Relaxed structures: amorphous Si54Al24Y22 oxynitride with 18% N

A learned potential made each cell by melting and quenching, and DFT then relaxed it at 0 K.

A cell of the glass, with its volume free (Al9N11O49Si20Y8), relaxed in r2SCAN+rVV10:
97
Lattice="10.7015 0 0 0 10.7015 0 0 0 10.7015" pbc="T T T"
Al 5.282 7.806 0.046
N 1.044 1.877 0.378
Al 2.456 6.734 0.418
O 4.542 1.415 0.471
O 9.057 4.451 0.584
N 4.532 9.385 0.593
O 9.204 8.248 0.948
O 2.042 8.295 1.123
O 10.599 10.359 1.23
Si 2.703 4.274 1.521
O 5.946 6.956 1.495
Y 7.272 4.93 1.603
Si 3.185 9.289 1.616
Y 8.363 10.375 1.56
Si 0.979 0.795 1.657
O 1.074 4.164 1.739
Si 4.772 2.155 1.906
O 2.914 5.849 1.86
N 2.455 0.055 2.09
N 6.219 2.967 2.072
O 8.986 1.727 2.196
O 10.451 6.351 2.259
Si 9.423 7.571 2.384
N 3.476 3.176 2.561
O 6.877 9.249 2.583
Si 6.572 7.72 2.825
Si 0.242 4.946 2.877
O 8.018 6.872 2.897
O 4.796 0.976 3.105
O 0.557 1.433 3.206
O 3.854 9.194 3.276
Si 3.478 0.138 3.415
O 9.808 3.899 3.386
Si 9.731 2.27 3.536
O 9.832 8.686 3.516
Si 6.491 3.066 3.759
O 7.094 4.588 3.878
O 1.002 5.327 4.247
O 5.751 7.374 4.197
Si 3.594 3.621 4.253
O 7.326 1.899 4.442
O 3.758 5.228 4.538
O 5.122 3.195 4.699
O 2.685 0.443 4.78
Al 4.482 8.431 4.88
Al 0.713 0.896 4.998
Al 2.34 6.138 5.044
Si 9.582 9.122 5.077
N 9.838 1.888 5.221
O 8.355 10.113 5.184
N 2.427 3.004 5.322
O 3.025 7.678 5.434
Y 5.885 5.394 5.588
O 0.218 9.942 5.629
Al 8.152 1.069 5.716
O 9.481 7.803 5.98
O 5.082 9.565 5.992
Si 2.919 1.606 6.08
Y 0.443 4.061 6.388
O 1.748 5.723 6.631
O 1.491 1.046 6.684
O 4.284 1.369 6.793
O 6.732 4.053 6.971
Al 5.422 0.113 7.075
O 7.131 0.752 7.245
O 9.728 5.489 7.22
O 4.997 6.746 7.294
O 7.453 6.755 7.255
Si 9.081 6.961 7.291
Al 0.798 10.25 7.419
Y 2.791 7.127 7.83
O 1.441 8.775 8.026
O 3.54 4.601 8.294
Si 6.232 6.759 8.364
Si 6.975 3.84 8.538
O 9.489 7.546 8.747
O 2.502 2.104 8.794
O 0.888 4.028 8.774
O 8.577 3.611 8.883
O 5.321 0.031 8.981
N 0.172 0.304 8.963
Al 6.879 1.008 9.048
Si 2.44 3.668 9.147
O 6.235 2.587 9.223
N 6.129 5.226 9.344
O 6.394 7.967 9.409
Y 10.047 5.435 9.552
Si 1.518 1.066 9.658
Si 4.384 5.146 9.656
O 2.715 10.612 9.892
O 1.104 6.668 10.017
N 3.942 6.756 10.013
Y 0.199 8.841 10.079
Si 4.293 0.05 10.304
O 7.992 0.642 10.329
Y 9.479 2.33 10.565
N 3.259 4.12 10.607

A cell of the glass, with its volume free (Al9N11O51Si21Y8), relaxed in r2SCAN+rVV10:
100
Lattice="10.8536 0 0 0 10.8536 0 0 0 10.8536" pbc="T T T"
O 4.885 3.569 0.271
Si 3.458 2.868 0.545
O 6.455 5.463 0.488
O 0.745 0.999 0.586
O 3.629 1.257 0.639
O 8.513 9.748 0.619
O 2.916 9.693 0.729
Si 6.824 7.039 0.81
O 8.957 1.303 0.913
Si 10.476 2.082 0.865
O 6.418 1.593 1.318
O 8.462 3.919 1.509
O 8.262 6.999 1.643
Y 0.954 9.44 1.742
Si 3.532 10.836 1.667
O 5.693 7.429 1.95
Si 8.792 10.71 1.898
O 2.861 3.379 1.983
O 10.737 2.952 2.228
Y 6.211 3.76 2.173
O 4.945 10.552 2.379
O 10.825 7.468 2.56
O 10.218 10.566 2.581
Si 6.17 0.716 2.704
O 2.394 0.215 2.791
Si 9.219 7.094 2.905
O 4.652 5.221 3.031
Al 9.217 3.701 3.124
N 7.566 10.699 3.055
Al 3.019 4.624 3.257
O 1.911 5.92 3.258
Si 5.3 6.726 3.359
Y 1.398 1.914 3.593
O 9.401 5.606 3.639
O 5.794 1.925 3.715
O 7.532 4.033 3.816
Si 1.052 7.132 3.773
O 1.922 8.569 3.787
O 8.85 8.239 3.932
O 9.291 2.176 4.119
O 4.172 7.584 4.139
N 6.574 6.534 4.394
Al 8.053 9.642 4.528
O 2.525 3.677 4.678
Si 3.239 8.676 4.846
Al 7.998 5.509 4.861
O 0.424 7.021 5.26
N 0.694 1.03 5.419
Si 9.893 1.291 5.368
Y 7.031 2.595 5.548
O 9.081 10.688 5.526
N 4.012 9.933 5.614
O 0.179 3.905 5.675
N 6.699 9.054 5.676
Si 6.604 7.377 5.861
O 8.418 4.348 6.067
Si 1.781 4.041 6.15
Si 5.575 10.151 6.248
O 5.654 4.076 6.32
O 2.483 8.148 6.288
O 8.051 6.805 6.392
Si 1.311 6.967 6.646
Si 9.744 3.731 6.724
N 6.39 0.721 6.772
N 9.273 2.101 6.778
O 5.428 6.745 6.89
N 1.985 5.499 6.967
Al 1.315 1.203 7.121
N 2.118 2.901 7.385
Al 3.294 9.52 7.404
Si 5.575 5.192 7.451
Y 8.999 0.088 7.788
O 2.639 0.241 7.775
O 10.054 4.627 8.024
O 0.46 7.546 7.954
O 5.053 9.877 7.951
Si 5.814 0.505 8.369
O 0.177 0.571 8.4
Al 3.619 2.918 8.46
O 4.551 4.497 8.627
O 6.799 5.28 8.563
Y 8.56 6.739 8.583
O 8.757 9.02 8.837
O 4.857 1.714 8.862
O 2.603 8.736 8.852
Y 1.08 4.604 9.079
Si 1.337 7.856 9.403
N 7.092 0.162 9.546
Y 1.807 10.783 9.786
O 2.601 3.093 10.026
Al 5.946 4.473 9.955
O 1.601 6.419 10.038
O 7.5 3.237 10.145
Si 7.717 9.352 10.075
O 9.163 5.568 10.291
N 6.913 7.914 10.256
O 0.599 8.915 10.406
O 10.195 3.178 10.518
Al 7.391 1.537 10.747
Si 8.823 4.123 10.788

A cell of the glass, with its volume free (Al9N11O49Si20Y8), relaxed in r2SCAN+rVV10:
97
Lattice="10.6105 0 0 0 10.6105 0 0 0 10.6105" pbc="T T T"
O 2.057 2.994 0.068
O 5.06 5.004 0.261
O 10.152 3.503 0.581
O 1.586 7.538 0.596
N 10.221 9.467 0.58
O 7.421 9.583 0.614
Si 0.924 6.067 0.667
O 7.593 2.683 0.759
Y 6.308 0.895 1.217
O 4.147 0.988 1.152
Si 3.109 10.421 1.226
O 3.894 8.951 1.392
Si 8.822 9.628 1.504
Si 2.202 3.471 1.644
O 1.79 5.047 1.571
O 10.167 6.264 1.582
Al 1.065 8.905 1.561
Al 4.788 4.967 2.009
O 3.805 3.479 2.066
O 8.548 0.475 2.179
Y 9.461 2.551 2.331
N 1.827 10.403 2.289
N 1.245 2.562 2.664
Si 4.26 8.019 2.703
N 8.703 8.267 2.661
N 3.915 6.382 2.757
Si 9.964 7.118 2.936
O 5.874 8.256 2.896
O 0.757 8.067 3.149
Si 1.47 1.045 3.361
O 5.853 0.896 3.545
O 5.87 4.528 3.497
Si 7.313 8.084 3.648
O 3.33 8.647 3.959
Y 4.29 2.511 4.127
O 0.1 0.736 4.212
O 9.997 6.236 4.286
Si 3.513 5.891 4.394
O 2.704 1.059 4.462
O 9.721 3.218 4.489
O 3.01 4.345 4.489
Si 1.836 8.183 4.51
N 7.41 6.736 4.707
O 7.231 9.359 4.679
Si 6.659 0.292 4.846
Si 6.21 5.476 4.84
O 2.061 6.591 4.843
O 7.849 1.282 5.171
Al 9.525 1.618 5.205
Y 0.79 4.428 5.263
N 4.827 6.311 5.371
Al 9.017 6.477 5.773
N 1.2 9.011 5.777
O 6.801 4.517 6.094
O 5.698 10.583 6.142
O 4.379 2.73 6.328
Y 5.782 8.151 6.304
Y 1.661 0.536 6.387
O 1.739 2.733 6.47
O 10.115 1.187 6.777
O 9.858 5.258 6.817
N 9.429 7.973 6.856
Si 3.083 3.396 7.098
Si 0.419 8.416 7.147
O 2.526 4.926 7.191
O 7.317 6.59 7.453
Si 6.883 4.971 7.672
O 3.253 10.513 7.737
O 1.48 7.366 7.829
Y 5.024 1.036 7.973
Si 8.49 7.576 8.211
O 4.925 7.869 8.185
Al 9.711 1.757 8.326
O 5.397 5.055 8.384
O 0.547 9.547 8.433
Al 2.022 5.882 8.536
O 3.527 2.973 8.621
O 10.524 3.387 8.663
Al 9.676 5.013 8.659
O 7.615 8.854 8.698
N 7.905 4.24 8.793
O 8.09 1.588 8.924
Y 3.06 8.679 8.921
O 9.188 6.646 9.276
O 3.304 6.425 9.529
Al 5.041 6.484 9.504
O 5.846 2.523 9.61
Al 4.697 3.843 9.594
N 0.205 1.221 9.688
Si 7.48 2.867 9.733
O 0.75 5.471 9.73
O 5.526 10.194 9.711
Si 6.552 8.96 9.951
Si 0.492 10.25 9.956
Si 0.527 2.812 10.133
O 2.146 10.063 10.445
O 6.064 7.519 10.459

A cell of the glass, with its volume free (Al9N11O49Si20Y8), relaxed in r2SCAN+rVV10:
97
Lattice="10.8983 0 0 0 10.8983 0 0 0 10.8983" pbc="T T T"
N 0.73 4.552 0.33
O 7.402 6.759 0.372
Si 1.072 2.896 0.476
Si 3.455 7.673 0.489
O 7.883 0.928 0.766
O 2.855 6.194 0.848
O 5.55 4.945 0.899
O 4.975 7.638 1.044
O 4.199 1.393 1.166
Y 7.284 3.209 1.257
Si 6.123 6.447 1.275
Si 1.05 8.954 1.271
O 0.474 7.471 1.442
Y 10.074 0.912 1.475
Al 1.153 5.895 1.477
O 2.764 8.799 1.496
N 1.17 2.199 1.972
Si 7.292 0.255 2.127
O 5.952 10.172 2.094
O 0.42 10.032 2.292
O 9.063 2.714 2.504
Al 4.927 0.718 2.567
N 6.476 1.631 2.862
O 6.18 6.761 2.911
O 8.582 10.548 2.867
O 1.411 5.158 2.994
Y 4.641 8.512 3.315
O 6.97 4.186 3.394
Si 1.208 2.082 3.604
O 3.018 7.18 3.86
Si 2.5 5.672 4.017
O 4.402 0.024 4.064
N 10.658 1.412 4.138
Si 6.699 2.732 4.128
Si 9.483 2.659 4.099
O 3.757 4.654 4.085
Al 6.992 5.796 4.184
Y 10.226 10.023 4.227
O 8.5 6.633 4.34
O 10.166 4.043 4.546
O 0.048 7.839 4.466
N 2.412 2.351 4.73
O 5.294 2.774 4.943
N 8.058 2.412 5.121
Si 3.782 3.359 5.072
Si 9.633 7.269 5.246
O 3.709 9.083 5.409
O 1.697 5.666 5.486
O 6.138 5.648 5.664
O 0.916 10.145 5.723
Si 4.469 10.492 5.66
Al 0.063 4.849 5.796
Y 1.891 8.085 5.836
O 9.112 8.746 5.845
O 5.936 9.934 6.184
O 10.152 6.272 6.425
O 8.36 0.169 6.499
Al 2.05 2.376 6.62
O 3.996 0.74 6.718
Si 7.994 1.746 6.735
N 3.564 3.669 6.756
O 0.948 3.816 6.887
Al 2.368 5.033 7.204
Si 8.851 9.67 7.203
O 6.469 2.133 7.297
Y 5.827 4.468 7.255
O 3.039 6.74 7.284
Si 0.825 10.555 7.293
N 1.092 1.259 7.686
Si 6.193 9.359 7.76
N 9.008 2.353 7.934
O 5.262 8.036 7.889
O 1.873 9.432 7.878
O 10.269 10.034 7.897
Al 5.149 1.189 8.057
N 7.765 8.841 8.145
O 7.869 5.012 8.21
Si 4.057 7.172 8.492
Al 10.736 2.185 8.616
O 5.721 10.586 8.679
Si 8.702 3.76 8.847
O 10.382 4.033 8.937
O 4.733 5.708 8.918
O 1.908 5.122 8.961
Y 8.358 6.949 9.354
O 4.687 2.205 9.486
O 10.44 6.515 9.594
Al 2.289 9.537 9.567
Si 0.417 5.186 9.675
N 3.308 8 9.772
O 3.135 0.097 9.941
O 8.194 3.629 10.344
O 0.042 1.958 10.449
Si 3.665 1.439 10.546
Y 3.726 4.582 10.482
O 2.54 2.681 10.594
O 0.923 9.531 10.672

A cell of the glass, with its volume free (Al10N11O52Si20Y9), relaxed in r2SCAN+rVV10:
102
Lattice="11.005 0 0 0 11.005 0 0 0 11.005" pbc="T T T"
Y 7.167 1.178 0.095
Si 10.241 1.642 0.214
O 4.124 5.79 0.339
O 7.125 9.997 0.277
O 1.907 3.455 0.471
O 6.038 7.659 0.519
Y 8.854 5.241 0.694
O 1.239 6.89 0.669
Al 3.007 7.137 0.845
O 9.248 2.765 0.879
Y 4.307 3.325 1.207
O 9.043 7.474 1.221
O 0.062 9.645 1.177
Si 1.162 10.822 1.295
N 0.43 1.353 1.373
O 5.575 1.345 1.704
Si 1.316 2.789 1.877
Y 7.055 8.466 2.253
O 5.581 4.32 2.462
O 3.041 7.522 2.507
O 0.192 3.724 2.562
O 2.135 10.659 2.588
N 2.701 2.386 2.738
N 8.394 4.447 2.687
Y 10.509 8.183 2.669
Al 9.573 3.096 2.815
Si 5.662 0.673 3.173
Si 6.864 4.898 3.22
O 8.802 9.673 3.163
O 5.915 10.081 3.156
O 6.858 6.542 3.371
Si 2.714 0.901 3.503
O 4.225 0.572 4.006
Si 2.69 7.067 4
O 6.676 1.523 4.097
O 9.624 1.865 4.126
O 2.846 5.457 4.126
O 1.023 7.353 4.261
O 6.781 4.425 4.828
Si 8.586 9.393 4.782
O 1.823 0.732 4.86
N 9.563 8.002 4.88
O 3.505 7.971 5.025
O 7.111 8.734 5.093
Y 4.991 9.401 5.214
Al 6.923 2.761 5.264
Al 2.582 4.348 5.366
O 10.331 5.628 5.453
Si 10.88 7.194 5.493
Si 9.367 1.247 5.605
O 1.21 3.133 5.627
Y 7.736 6.484 5.563
N 8.755 10.682 5.913
Si 1.364 1.538 6.148
O 3.796 3.538 6.216
N 8.41 2.422 6.444
Al 0.114 4.403 6.37
O 10.78 1.267 6.557
O 1.601 5.317 6.615
O 5.939 2.309 6.684
O 5.965 6.903 6.719
O 4.407 10.714 6.796
O 0.351 7.754 6.903
O 8.186 5.163 7.247
Si 4.723 3.138 7.435
N 1.965 0.933 7.621
O 3.662 6.139 7.553
Si 8.741 3.748 7.664
Al 7.229 1.733 7.769
O 10.371 3.778 7.785
Al 8.558 10.141 7.8
Si 3.616 0.491 7.938
Si 5.239 6.083 7.859
Si 2.321 5.482 8.077
N 5.439 4.418 8.318
Al 0.273 8.697 8.335
Al 0.274 0.715 8.39
O 4.246 1.933 8.4
O 7.246 0.213 8.54
N 10.257 10.234 8.554
O 7.919 8.772 8.744
O 2.179 4.031 8.769
O 1.838 9.211 8.846
N 7.836 3.03 8.968
O 1.686 6.503 9.128
O 5.4 6.938 9.264
O 3.995 10.544 9.295
Si 6.498 3.91 9.62
O 10.563 7.668 9.689
Y 5.986 9.119 9.665
O 0.053 2.044 9.771
Al 0.99 3.636 9.967
Si 2.775 9.682 10.024
Si 0.546 6.524 10.27
O 10.861 5.024 10.376
O 5.718 2.769 10.512
Y 9.241 9.263 10.617
N 6.861 5.186 10.66
Si 5.606 6.294 10.807
O 9.257 0.449 10.881
O 3.501 8.526 10.858
O 2.047 10.809 10.936

A cell of the glass, with its volume free (Al8N11O51Si21Y9), relaxed in r2SCAN+rVV10:
100
Lattice="10.9545 0 0 0 10.9545 0 0 0 10.9545" pbc="T T T"
O 6.3 2.646 0.226
O 2.414 3.297 0.256
O 2.376 8.473 0.531
N 7.606 8.443 0.618
Si 7.873 10.108 0.649
N 0.495 1.351 0.727
Y 9.721 4.277 0.83
Si 2.657 4.764 0.824
Al 3.964 9.208 0.807
O 1.344 5.726 1.02
Si 6.339 7.439 1.006
O 6.759 0.257 1.234
O 8.842 2.142 1.262
O 10.953 7.958 1.511
N 9.381 10.464 1.47
O 5 8.155 1.644
Si 10.111 1.154 1.716
Al 7.116 1.974 1.665
N 6.37 6.113 1.982
O 3.338 4.552 2.32
Al 1.797 8.567 2.267
Si 10.194 9.197 2.276
O 3.205 9.869 2.297
O 3.411 1.456 2.594
O 0.318 4.199 2.643
O 8.492 4.579 2.597
O 0.683 9.916 2.736
Al 0.885 5.962 2.759
O 6.467 2.374 3.21
Al 3.153 3.021 3.224
Si 7.395 5.55 3.198
Si 3.696 0.072 3.316
N 10.502 1.597 3.34
Y 4.532 6.51 3.361
N 2.216 7.169 3.422
O 10.489 6.351 3.705
O 9.532 8.757 3.702
O 5.238 10.803 3.744
Si 0.116 3.098 3.83
O 6.202 4.818 4.151
O 1.749 3.053 4.333
Si 5.942 3.238 4.437
N 7.868 6.703 4.407
Si 9.449 7.266 4.441
O 4.296 3.251 4.558
O 5.32 8.269 4.557
Y 0.409 0.016 4.697
O 2.77 10.749 4.67
Si 5.694 9.857 4.983
O 10.33 3.65 5.194
Al 1.886 7.58 5.241
N 7.285 9.535 5.386
Al 6.827 7.727 5.486
O 0.855 8.983 5.51
O 4.093 6.004 5.783
O 6.527 2.787 5.878
Y 2.823 4.189 6.042
O 1.284 5.975 5.992
O 9.897 7.253 6.051
O 9.754 10.825 6.127
Si 3.154 10.06 6.189
O 4.756 10.429 6.248
N 3.144 8.381 6.424
Si 8.259 10.306 6.508
Si 10.216 3.329 6.791
Si 10.887 6.234 6.912
Si 4.305 7.211 6.895
O 0.555 2.31 7.019
O 2.066 0.046 7.069
O 7.309 0.53 7.091
Si 7.294 2.131 7.138
O 5.918 7.571 7.055
O 8.825 2.625 7.18
O 3.142 2.544 7.264
Y 10.859 9.259 7.531
N 10.209 4.835 7.625
O 8.639 9.246 7.693
Si 1.916 1.632 7.753
O 0.421 7.183 8.13
O 8.215 6.462 8.427
O 3.886 6.659 8.41
O 6.523 2.381 8.546
Si 9.196 5.348 9.014
Y 7.363 8.231 9.121
O 5.49 4.745 9.285
N 1.762 1.443 9.37
O 0.411 9.369 9.623
Si 4.673 6.023 9.692
Al 6.687 3.638 9.782
O 8.33 4.185 9.803
O 7.595 10.451 9.982
Y 5.834 0.75 10.082
O 0.052 3.591 10.151
O 9.944 6.021 10.314
O 5.685 7.154 10.344
Y 0.729 7.322 10.35
Si 1.093 2.468 10.554
O 4.146 10.415 10.554
Y 1.654 10.665 10.72
O 3.554 5.707 10.817
